Relaxed structures from a DFT study of interstitial B at the 90° Shockley partial in Si (Fd-3m)

They can include metastable forms and reference structures, such as a clean host or a free molecule. Learned potentials proposed many of the starting structures, and made any amorphous part.

The defect in the dipole's cell (BSi576, charge +1), relaxed in r2SCAN:
577
Lattice="18.8602 -18.9094 0.0129 21.0645 18.9094 -0.0214 0 0 15.3992" pbc="T T T"
Si 19.64 -16.148 0.011
Si 21.828 -15.345 0.016
Si 15.064 -13.002 0.011
Si 21.738 -12.988 0.013
Si 17.288 -12.205 0.014
Si 23.923 -12.158 0.014
Si 10.546 -9.867 0.016
Si 17.259 -9.84 0.013
Si 23.9 -9.815 0.013
Si 19.486 -9.054 0.014
Si 19.517 -6.694 0.017
Si 26.132 -6.693 0.012
Si 8.26 -5.882 0.009
Si 15.07 -5.898 0.008
Si 21.744 -5.903 0.017
Si 28.346 -5.928 0.034
Si 15.167 -3.532 0.009
Si 21.847 -3.546 0.02
Si 3.682 -2.755 0.014
Si 17.442 -2.759 0.012
Si 24.078 -2.75 0.021
Si 17.735 -0.41 0.021
Si 24.321 -0.397 0.023
Si 1.084 0.399 0.014
Si 19.971 0.398 0.01
Si 26.567 0.385 0.017
Si 20.253 2.747 0.016
Si 26.968 2.721 0.016
Si 33.999 2.693 0.002
Si 7.338 2.792 0.001
Si 13.741 2.892 0.02
Si 22.5 3.548 0.021
Si 36.214 3.541 -0.005
Si 15.951 3.6 0.012
Si 29.347 5.832 0.028
Si 16.016 5.934 0.011
Si 22.614 5.905 0.012
Si 31.599 6.639 0
Si 18.225 6.707 0.007
Si 24.857 6.684 0.018
Si 24.891 9.05 0.006
Si 11.644 9.061 -0.008
Si 18.251 9.053 0.003
Si 13.852 9.814 0.021
Si 20.457 9.849 -0.002
Si 27.127 9.83 0.013
Si 13.836 12.145 0.049
Si 20.426 12.204 -0.01
Si 27.104 12.206 -0.002
Si 22.633 12.996 -0.009
Si 22.54 15.355 -0.016
Si 28.4 -3.58 0.062
Si 3.349 -0.396 0.072
Si 7.628 0.429 0.07
Si 29.292 3.434 0.067
Si 30.61 -2.834 0.154
Si 13.347 0.61 0.268
Si 31.182 -0.625 0.825
Si 11.132 0.616 1.258
Si 33.396 -0.623 1.695
Si 11.72 -3.424 1.808
Si 10.575 2.867 1.762
Si 16.322 -16.147 1.929
Si 18.523 -15.344 1.936
Si 18.421 -12.988 1.935
Si 25.022 -12.958 1.924
Si 13.894 -12.256 1.935
Si 20.629 -12.197 1.936
Si 13.891 -9.863 1.929
Si 20.597 -9.841 1.935
Si 27.187 -9.82 1.911
Si 16.132 -9.063 1.94
Si 29.405 -9.1 1.929
Si 9.43 -9.038 1.942
Si 22.805 -9.042 1.939
Si 29.405 -6.781 1.939
Si 16.165 -6.687 1.944
Si 22.832 -6.692 1.94
Si 9.436 -6.634 1.929
Si 18.412 -5.909 1.943
Si 25.047 -5.91 1.935
Si 11.688 -5.823 1.87
Si 25.132 -3.559 1.944
Si 4.836 -3.532 1.943
Si 18.515 -3.546 1.949
Si 33.772 -2.917 1.924
Si 20.764 -2.753 1.945
Si 14.058 -2.702 1.913
Si 27.565 -0.427 1.946
Si 23.241 0.407 1.938
Si 37.701 0.402 1.874
Si 16.965 2.749 1.942
Si 4.073 2.762 1.931
Si 23.596 2.752 1.946
Si 32.725 3.38 1.924
Si 19.189 3.544 1.944
Si 6.225 3.609 1.905
Si 12.709 3.728 1.925
Si 32.717 5.798 1.918
Si 19.296 5.899 1.934
Si 25.974 5.89 1.944
Si 12.734 6.035 1.933
Si 14.951 6.73 1.935
Si 21.519 6.699 1.936
Si 8.34 6.767 1.865
Si 28.264 9.037 1.939
Si 14.959 9.056 1.94
Si 21.556 9.058 1.927
Si 17.156 9.842 1.926
Si 23.78 9.849 1.929
Si 17.125 12.184 1.917
Si 23.758 12.214 1.92
Si 19.315 12.987 1.914
Si 25.981 13.011 1.923
Si 19.219 15.338 1.9
Si 21.402 16.145 1.904
Si 21.076 18.502 1.901
Si 31.601 -6.027 2.01
Si 27.345 -2.785 1.976
Si 7.059 -2.704 1.954
Si 14.527 -0.374 2.016
Si 20.997 -0.397 1.955
Si 4.478 0.416 1.994
Si 16.746 0.397 1.971
Si 30.37 2.651 2.038
Si 25.884 3.521 1.958
Si 28.24 6.639 1.966
Si 31.594 -3.704 2.069
Si 6.79 -0.338 2.105
Si 29.757 0.358 2.352
Si 11.232 -0.341 3.466
Si 34.327 0.351 3.662
Si 9.465 3.683 3.697
Si 26.088 -9.071 3.843
Si 12.777 -9.03 3.846
Si 12.793 -6.63 3.826
Si 10.659 -2.648 3.755
Si 36.611 -0.417 3.769
Si 1.096 0.405 3.828
Si 26.503 0.374 3.846
Si 33.997 2.708 3.815
Si 13.681 2.781 3.832
Si 36.217 3.538 3.826
Si 9.448 6.007 3.767
Si 18.242 9.034 3.847
Si 20.419 12.193 3.84
Si 27.146 12.259 3.845
Si 22.624 12.988 3.842
Si 22.525 15.344 3.831
Si 18.125 16.142 3.826
Si 19.645 -16.145 3.861
Si 21.831 -15.341 3.867
Si 15.068 -13.006 3.853
Si 21.732 -12.991 3.862
Si 17.291 -12.21 3.859
Si 23.925 -12.194 3.859
Si 10.548 -9.867 3.861
Si 23.889 -9.851 3.859
Si 17.264 -9.846 3.859
Si 19.489 -9.059 3.861
Si 19.521 -6.7 3.863
Si 26.092 -6.744 3.857
Si 28.307 -6.044 3.858
Si 15.055 -5.87 3.867
Si 21.745 -5.904 3.864
Si 8.323 -5.8 3.863
Si 28.33 -3.737 3.87
Si 34.841 -3.629 3.87
Si 15.127 -3.494 3.876
Si 21.845 -3.55 3.865
Si 8.311 -3.385 3.853
Si 3.659 -2.764 3.858
Si 24.07 -2.757 3.865
Si 17.42 -2.745 3.877
Si 3.33 -0.404 3.86
Si 17.705 -0.395 3.943
Si 24.283 -0.402 3.861
Si 13.428 0.424 3.908
Si 19.967 0.4 3.909
Si 26.976 2.706 3.9
Si 20.26 2.75 3.872
Si 7.291 2.894 3.857
Si 15.9 3.545 3.861
Si 22.507 3.551 3.87
Si 29.352 5.834 3.917
Si 15.995 5.893 3.857
Si 22.621 5.913 3.861
Si 31.606 6.638 3.851
Si 18.208 6.684 3.856
Si 24.865 6.699 3.863
Si 11.641 6.768 3.854
Si 11.64 9.087 3.859
Si 24.907 9.072 3.854
Si 13.861 9.8 3.87
Si 20.448 9.838 3.851
Si 27.147 9.869 3.855
Si 13.855 12.121 3.893
Si 16.032 12.941 3.855
Si 30.467 -2.878 3.993
Si 29.313 3.438 3.982
Si 7.7 0.604 4.122
Si 29.889 -0.633 4.517
Si 9.903 0.607 5.125
Si 27.702 -0.616 5.578
Si 10.441 2.851 5.63
Si 11.71 -3.433 5.741
Si 33.464 -0.433 5.659
Si 37.72 0.401 5.694
Si 8.354 6.746 5.717
Si 21.117 18.511 5.736
Si 16.306 -16.152 5.776
Si 18.512 -15.353 5.786
Si 18.414 -12.995 5.787
Si 25.02 -12.944 5.798
Si 13.945 -12.201 5.779
Si 20.623 -12.206 5.789
Si 20.588 -9.851 5.789
Si 13.917 -9.826 5.769
Si 27.193 -9.83 5.763
Si 22.796 -9.059 5.784
Si 29.4 -9.072 5.795
Si 9.429 -9.042 5.787
Si 16.153 -9.045 5.783
Si 29.402 -6.75 5.8
Si 16.183 -6.679 5.782
Si 22.817 -6.713 5.789
Si 9.434 -6.642 5.785
Si 31.611 -6.024 5.818
Si 18.428 -5.905 5.788
Si 25.027 -5.944 5.783
Si 11.682 -5.83 5.764
Si 31.597 -3.703 5.846
Si 25.088 -3.609 5.791
Si 4.819 -3.548 5.777
Si 18.533 -3.547 5.79
Si 27.297 -2.9 5.776
Si 20.783 -2.75 5.794
Si 33.718 -2.801 5.758
Si 7.028 -2.706 5.769
Si 14.018 -2.696 5.824
Si 21.062 -0.401 5.816
Si 4.31 0.408 5.816
Si 23.303 0.408 5.808
Si 16.948 2.747 5.794
Si 4.075 2.773 5.781
Si 23.594 2.758 5.799
Si 19.181 3.541 5.791
Si 25.867 3.533 5.801
Si 32.866 3.517 5.772
Si 6.232 3.63 5.801
Si 12.654 3.582 5.759
Si 12.7 5.926 5.766
Si 19.291 5.899 5.784
Si 25.969 5.901 5.793
Si 32.789 5.889 5.768
Si 14.918 6.676 5.78
Si 21.517 6.694 5.785
Si 28.222 6.68 5.807
Si 14.948 9.01 5.783
Si 21.554 9.053 5.777
Si 28.256 9.062 5.786
Si 17.15 9.805 5.773
Si 23.778 9.842 5.778
Si 17.136 12.146 5.763
Si 23.751 12.205 5.768
Si 19.316 12.984 5.763
Si 25.972 12.997 5.769
Si 19.234 15.341 5.751
Si 21.417 16.148 5.758
Si 6.521 -0.373 5.881
Si 16.579 0.406 5.864
Si 30.643 2.69 5.87
Si 14.258 -0.335 5.957
Si 31.287 0.384 6.046
Si 9.809 -0.373 7.311
Si 34.837 -3.642 7.65
Si 10.408 -2.68 7.598
Si 36.739 -0.412 7.642
Si 26.788 0.338 7.592
Si 34.534 0.372 7.568
Si 9.46 3.675 7.59
Si 9.438 5.998 7.644
Si 19.639 -16.148 7.715
Si 21.827 -15.346 7.718
Si 15.075 -12.992 7.709
Si 21.737 -12.989 7.714
Si 17.296 -12.199 7.714
Si 23.922 -12.161 7.715
Si 10.551 -9.856 7.713
Si 17.264 -9.834 7.713
Si 23.898 -9.819 7.712
Si 12.788 -9.048 7.696
Si 19.491 -9.05 7.715
Si 26.106 -9.04 7.69
Si 12.816 -6.663 7.676
Si 19.522 -6.69 7.718
Si 26.129 -6.701 7.706
Si 8.26 -5.881 7.709
Si 15.073 -5.894 7.709
Si 21.751 -5.9 7.717
Si 28.343 -5.944 7.723
Si 28.392 -3.601 7.723
Si 8.185 -3.507 7.698
Si 15.17 -3.529 7.71
Si 21.856 -3.541 7.723
Si 3.683 -2.754 7.718
Si 17.445 -2.756 7.715
Si 24.093 -2.751 7.716
Si 17.74 -0.408 7.727
Si 24.457 -0.409 7.678
Si 1.081 0.399 7.728
Si 19.982 0.399 7.719
Si 20.256 2.748 7.718
Si 27.026 2.703 7.687
Si 34.026 2.707 7.693
Si 7.335 2.791 7.702
Si 13.738 2.893 7.721
Si 22.504 3.548 7.721
Si 29.332 3.458 7.722
Si 15.948 3.602 7.715
Si 36.233 3.553 7.694
Si 16.014 5.936 7.713
Si 22.614 5.906 7.713
Si 29.362 5.851 7.711
Si 11.642 6.739 7.687
Si 18.223 6.708 7.709
Si 24.858 6.684 7.717
Si 31.613 6.654 7.691
Si 11.642 9.062 7.693
Si 18.25 9.053 7.705
Si 24.892 9.051 7.707
Si 13.861 9.787 7.704
Si 27.127 9.833 7.715
Si 20.456 9.851 7.701
Si 13.855 12.108 7.71
Si 20.426 12.205 7.693
Si 27.103 12.208 7.701
Si 16.034 12.93 7.673
Si 22.633 12.999 7.695
Si 22.54 15.357 7.689
Si 18.126 16.133 7.668
Si 30.611 -2.892 7.796
Si 3.347 -0.396 7.78
Si 7.624 0.428 7.77
Si 13.341 0.611 7.97
Si 31.205 -0.643 8.157
Si 11.128 0.616 8.959
Si 33.343 -0.618 9.307
Si 11.719 -3.423 9.507
Si 10.573 2.868 9.463
Si 16.321 -16.146 9.635
Si 18.523 -15.343 9.641
Si 18.422 -12.986 9.638
Si 25.022 -12.957 9.626
Si 13.903 -12.247 9.633
Si 20.63 -12.195 9.638
Si 13.896 -9.856 9.628
Si 20.6 -9.839 9.637
Si 27.185 -9.819 9.612
Si 16.136 -9.059 9.64
Si 29.401 -9.095 9.633
Si 9.431 -9.038 9.641
Si 22.809 -9.038 9.639
Si 29.401 -6.773 9.639
Si 16.17 -6.683 9.645
Si 22.841 -6.687 9.641
Si 9.436 -6.634 9.629
Si 18.418 -5.906 9.644
Si 25.059 -5.904 9.633
Si 11.688 -5.822 9.57
Si 25.151 -3.551 9.643
Si 4.835 -3.532 9.646
Si 33.785 -2.904 9.588
Si 14.056 -2.702 9.613
Si 20.777 -2.749 9.646
Si 21.055 -0.399 9.638
Si 23.334 0.395 9.602
Si 37.695 0.402 9.608
Si 23.618 2.746 9.634
Si 4.074 2.763 9.633
Si 16.963 2.753 9.643
Si 32.757 3.407 9.609
Si 19.188 3.546 9.642
Si 25.909 3.499 9.63
Si 6.224 3.61 9.606
Si 12.707 3.729 9.626
Si 32.727 5.818 9.612
Si 19.295 5.9 9.634
Si 25.986 5.875 9.63
Si 12.732 6.036 9.634
Si 14.948 6.732 9.638
Si 21.518 6.7 9.635
Si 8.34 6.768 9.566
Si 28.268 9.032 9.638
Si 14.957 9.059 9.642
Si 21.556 9.059 9.628
Si 17.154 9.843 9.627
Si 23.78 9.849 9.629
Si 17.123 12.186 9.618
Si 23.757 12.214 9.622
Si 19.312 12.989 9.617
Si 25.98 13.011 9.626
Si 19.215 15.339 9.603
Si 21.399 16.146 9.61
Si 21.072 18.503 9.623
Si 31.624 -6.101 9.666
Si 31.657 -3.802 9.656
Si 18.523 -3.542 9.651
Si 27.377 -2.789 9.652
Si 7.059 -2.704 9.656
Si 14.525 -0.374 9.714
Si 27.649 -0.437 9.654
Si 4.478 0.416 9.699
Si 16.742 0.4 9.67
Si 29.891 0.406 9.696
Si 30.408 2.714 9.702
Si 28.249 6.631 9.658
Si 6.791 -0.338 9.807
Si 11.231 -0.342 11.165
Si 34.202 0.325 11.358
Si 9.465 3.684 11.398
Si 26.099 -9.055 11.545
Si 12.776 -9.031 11.546
Si 12.792 -6.631 11.525
Si 10.659 -2.649 11.455
Si 36.538 -0.422 11.474
Si 1.099 0.407 11.539
Si 33.974 2.697 11.517
Si 13.681 2.781 11.531
Si 36.203 3.528 11.529
Si 9.448 6.009 11.467
Si 31.606 6.636 11.548
Si 18.239 9.035 11.549
Si 24.909 9.064 11.548
Si 20.416 12.194 11.543
Si 27.148 12.254 11.545
Si 22.622 12.987 11.543
Si 22.521 15.343 11.534
Si 18.11 16.146 11.526
Si 19.646 -16.143 11.565
Si 21.832 -15.337 11.569
Si 15.059 -13.013 11.555
Si 21.736 -12.986 11.563
Si 17.285 -12.214 11.56
Si 23.929 -12.186 11.56
Si 10.546 -9.868 11.561
Si 17.263 -9.848 11.56
Si 23.897 -9.839 11.56
Si 19.489 -9.059 11.561
Si 19.526 -6.699 11.563
Si 26.108 -6.72 11.56
Si 28.325 -6.001 11.569
Si 15.055 -5.87 11.567
Si 21.752 -5.9 11.564
Si 8.323 -5.803 11.563
Si 28.36 -3.671 11.576
Si 34.824 -3.618 11.558
Si 15.127 -3.494 11.574
Si 21.86 -3.545 11.566
Si 8.311 -3.388 11.553
Si 30.606 -3.056 11.595
Si 3.656 -2.764 11.56
Si 17.421 -2.744 11.574
Si 24.092 -2.75 11.567
Si 30.303 -0.78 11.619
Si 3.332 -0.404 11.566
Si 17.716 -0.395 11.629
Si 24.331 -0.397 11.561
Si 13.427 0.424 11.606
Si 19.985 0.398 11.584
Si 26.57 0.382 11.559
Si 20.266 2.748 11.564
Si 26.976 2.714 11.595
Si 7.292 2.894 11.557
Si 15.899 3.55 11.562
Si 22.516 3.545 11.556
Si 29.357 5.819 11.612
Si 15.992 5.9 11.561
Si 22.625 5.908 11.554
Si 18.206 6.686 11.556
Si 24.871 6.688 11.552
Si 11.641 6.772 11.555
Si 11.638 9.091 11.562
Si 13.859 9.806 11.577
Si 20.445 9.838 11.552
Si 27.15 9.861 11.554
Si 13.849 12.128 11.6
Si 16.024 12.949 11.551
Si 29.311 3.413 11.671
Si 7.703 0.605 11.822
Si 9.905 0.608 12.826
B 29.475 -0.267 13.256
Si 10.443 2.852 13.33
Si 11.71 -3.435 13.44
Si 33.282 -0.466 13.367
Si 37.684 0.394 13.385
Si 8.355 6.75 13.417
Si 21.095 18.509 13.431
Si 16.295 -16.156 13.477
Si 18.504 -15.355 13.486
Si 18.412 -12.995 13.488
Si 25.022 -12.941 13.498
Si 13.932 -12.214 13.481
Si 20.623 -12.203 13.489
Si 13.91 -9.835 13.47
Si 20.592 -9.846 13.489
Si 27.194 -9.826 13.465
Si 16.147 -9.052 13.482
Si 29.399 -9.065 13.496
Si 9.428 -9.047 13.488
Si 22.802 -9.049 13.485
Si 16.179 -6.684 13.48
Si 22.828 -6.7 13.49
Si 29.397 -6.742 13.511
Si 9.434 -6.646 13.485
Si 31.604 -6.017 13.538
Si 18.425 -5.908 13.485
Si 25.044 -5.921 13.488
Si 11.681 -5.832 13.464
Si 4.82 -3.55 13.476
Si 25.122 -3.579 13.496
Si 18.532 -3.549 13.486
Si 20.782 -2.751 13.489
Si 27.344 -2.845 13.506
Si 33.714 -2.804 13.467
Si 7.029 -2.707 13.469
Si 14.017 -2.697 13.522
Si 27.557 -0.501 13.504
Si 21.053 -0.401 13.498
Si 4.319 0.41 13.515
Si 23.287 0.41 13.49
Si 16.951 2.746 13.49
Si 4.078 2.775 13.48
Si 23.587 2.758 13.494
Si 19.185 3.538 13.485
Si 25.857 3.537 13.5
Si 32.845 3.498 13.475
Si 6.234 3.632 13.501
Si 12.656 3.582 13.458
Si 12.702 5.927 13.465
Si 19.294 5.897 13.481
Si 25.966 5.901 13.489
Si 32.77 5.876 13.471
Si 14.916 6.688 13.486
Si 21.52 6.69 13.48
Si 28.225 6.662 13.508
Si 14.941 9.026 13.496
Si 21.556 9.05 13.474
Si 28.258 9.049 13.485
Si 17.146 9.811 13.473
Si 23.78 9.836 13.474
Si 17.126 12.152 13.463
Si 23.752 12.201 13.465
Si 19.308 12.986 13.464
Si 25.973 12.995 13.467
Si 19.218 15.343 13.453
Si 21.405 16.148 13.458
Si 31.601 -3.693 13.601
Si 6.526 -0.373 13.58
Si 16.584 0.404 13.553
Si 30.598 2.693 13.607
Si 14.262 -0.335 13.651
Si 31.122 0.393 14.101
Si 9.813 -0.373 15.01
Si 10.409 -2.681 15.297
Si 36.687 -0.415 15.326
Si 34.454 0.348 15.251
Si 9.462 3.676 15.289
Si 9.44 5.999 15.343
Si 12.782 -9.055 15.397
Si 26.108 -9.034 15.39
Si 12.813 -6.668 15.375
Si 34.819 -3.641 15.372
Si 8.186 -3.508 15.396
Si 11.644 6.739 15.384
Si 16.026 12.933 15.377
Si 18.11 16.135 15.374
